Relaxed structures: Immm LiC(011) on Fd-3m C(100)

2 cells of LiC(011) on 4 of C(100), with [100] along [001]; the film is strained by −0.6% and −0.9% in the plane and +1.8% along its normal. The learned potential PET-MAD placed the film on the substrate, for up to three pairs of terminations. DFT then relaxed up to 6 Å on each side of the interface, with the rest of the substrate held and the rest of the film rigid, and the same atoms of each slab alone.

The interface (88 C, 8 H and 24 Li atoms), relaxed in r2SCAN+rVV10:
120
Lattice="2.5165 2.5165 0 -5.0329 5.0329 0 0 0 50.4" pbc="T T F"
H -0.246 1.26 7.124
H -2.762 3.776 7.124
H -0.246 3.776 7.124
H -2.762 6.293 7.124
H 1.155 1.256 7.889
H -1.362 3.772 7.889
H 1.155 3.772 7.889
H -1.362 6.288 7.889
C 0.148 1.259 8.141
C -2.368 3.776 8.141
C 0.149 3.776 8.141
C -2.368 6.292 8.141
C -0.005 2.517 8.976
C 2.511 2.517 8.976
C -2.522 5.034 8.976
C -0.005 5.034 8.976
C -1.26 2.517 9.875
C 1.256 2.517 9.875
C -3.776 5.033 9.875
C -1.26 5.033 9.875
C -1.258 1.258 10.758
C 1.259 1.258 10.758
C -3.774 3.775 10.758
C -1.258 3.775 10.758
C 0 1.258 11.646
C -2.517 3.774 11.646
C 0 3.774 11.646
C -2.517 6.291 11.646
C 0 0 12.532
C -2.517 2.517 12.532
C 0 2.517 12.532
C -2.517 5.033 12.532
C -1.258 2.517 13.422
C 1.258 2.517 13.422
C -3.775 5.033 13.422
C -1.258 5.033 13.422
C -1.258 1.258 14.312
C 1.258 1.258 14.312
C -3.775 3.775 14.312
C -1.258 3.775 14.312
C 0 1.258 15.201
C -2.517 3.775 15.201
C 0 3.775 15.201
C -2.517 6.291 15.201
C 0 0 16.091
C -2.517 2.517 16.091
C 0 2.517 16.091
C -2.517 5.033 16.091
C -1.258 2.517 16.981
C 1.258 2.517 16.981
C -3.775 5.033 16.981
C -1.258 5.033 16.981
C -1.253 3.778 17.868
C 1.251 3.771 17.867
C -3.764 6.288 17.873
C -1.264 6.295 17.873
C -0.002 1.244 18.732
C -2.516 3.788 18.737
C 0.001 3.772 18.774
C -2.513 6.291 18.796
C 0.003 2.421 19.641
C -2.514 2.603 19.639
C 0.004 0.064 19.671
C -2.512 4.975 19.669
C -1.258 2.513 20.579
C 1.256 2.5 20.587
C -3.77 5.018 20.579
C -1.253 5.062 20.584
C -0.702 3.78 21.229
C 0.697 3.766 21.253
C -3.312 6.282 21.41
C -1.611 6.298 21.417
C -3.591 6.256 22.851
Li -0.298 3.025 23.446
Li -3.934 4.095 23.4
C -3.6 6.231 24.102
C -2.682 2.93 24.502
C -1.841 2.021 24.592
Li -0.476 0.62 25.025
Li -2.009 4.755 25.162
Li -2.032 2.221 26.746
Li -3.369 6.035 26.824
C -0.518 0.672 27.23
C -1.851 4.553 27.33
C -0.004 0.166 28.248
C -1.262 3.94 28.248
Li 0.308 2.413 28.698
Li -3.467 3.672 28.698
Li -1.034 3.753 30.412
Li -4.809 5.011 30.412
C 0.532 2.231 30.863
C -3.243 3.49 30.863
C 0.998 1.68 31.883
C -2.777 2.938 31.883
Li -1.206 1.411 32.333
Li -2.464 5.186 32.333
Li 1.226 1.492 34.048
Li -2.549 2.751 34.048
C -0.982 1.229 34.499
C -2.24 5.004 34.499
C -0.516 0.678 35.519
C -1.774 4.452 35.519
Li -0.204 2.925 35.969
Li -3.978 4.184 35.969
Li -0.288 0.49 37.683
Li -1.546 4.265 37.683
C 0.02 2.743 38.135
C -3.755 4.001 38.135
C 0.574 2.167 39.093
C -3.201 3.426 39.093
Li -1.686 1.913 39.577
Li -2.944 5.687 39.577
Li 0.735 1.992 41.283
Li -3.04 3.25 41.283
C -1.535 1.748 41.771
C -2.793 5.523 41.771
C -0.928 1.136 42.673
C -2.186 4.91 42.673
Li -0.717 3.436 43.055
Li -4.492 4.694 43.055

The strained slab of Immm LiC(011) alone (24 C and 24 Li atoms), relaxed in r2SCAN+rVV10:
48
Lattice="2.5165 2.5165 0 -5.0329 5.0329 0 0 0 33.6" pbc="T T F"
Li -0.339 2.967 6.932
Li -4.114 4.226 6.932
C 1.126 1.502 7.329
C -2.648 2.76 7.329
C -2.027 2.139 8.22
C -3.286 5.914 8.22
Li -0.536 0.649 8.714
Li -1.794 4.423 8.714
Li -1.868 1.978 10.412
Li -3.127 5.753 10.412
C -0.36 0.471 10.889
C -1.618 4.246 10.889
C -1.06 3.677 11.852
C -4.835 4.936 11.852
Li 0.51 2.151 12.302
Li -3.264 3.409 12.302
Li -0.832 3.49 14.016
Li -4.607 4.748 14.016
C 0.734 1.968 14.468
C -3.04 3.227 14.468
C 1.2 1.417 15.488
C -2.574 2.675 15.488
Li -1.004 1.148 15.937
Li -2.262 4.923 15.937
Li -2.346 2.488 17.652
Li -3.604 6.262 17.652
C -0.78 0.966 18.103
C -2.038 4.741 18.103
C -0.314 0.415 19.123
C -1.572 4.189 19.123
Li -0.002 2.662 19.573
Li -3.776 3.921 19.573
Li -0.086 0.227 21.288
Li -1.344 4.002 21.288
C 0.222 2.48 21.739
C -3.552 3.738 21.739
C 0.776 1.904 22.697
C -2.999 3.163 22.697
Li -1.484 1.65 23.181
Li -2.742 5.424 23.181
Li 0.937 1.729 24.887
Li -2.838 2.987 24.887
C -1.333 1.485 25.375
C -2.591 5.26 25.375
C -0.726 0.873 26.277
C -1.984 4.647 26.277
Li -0.515 3.173 26.66
Li -4.29 4.431 26.66
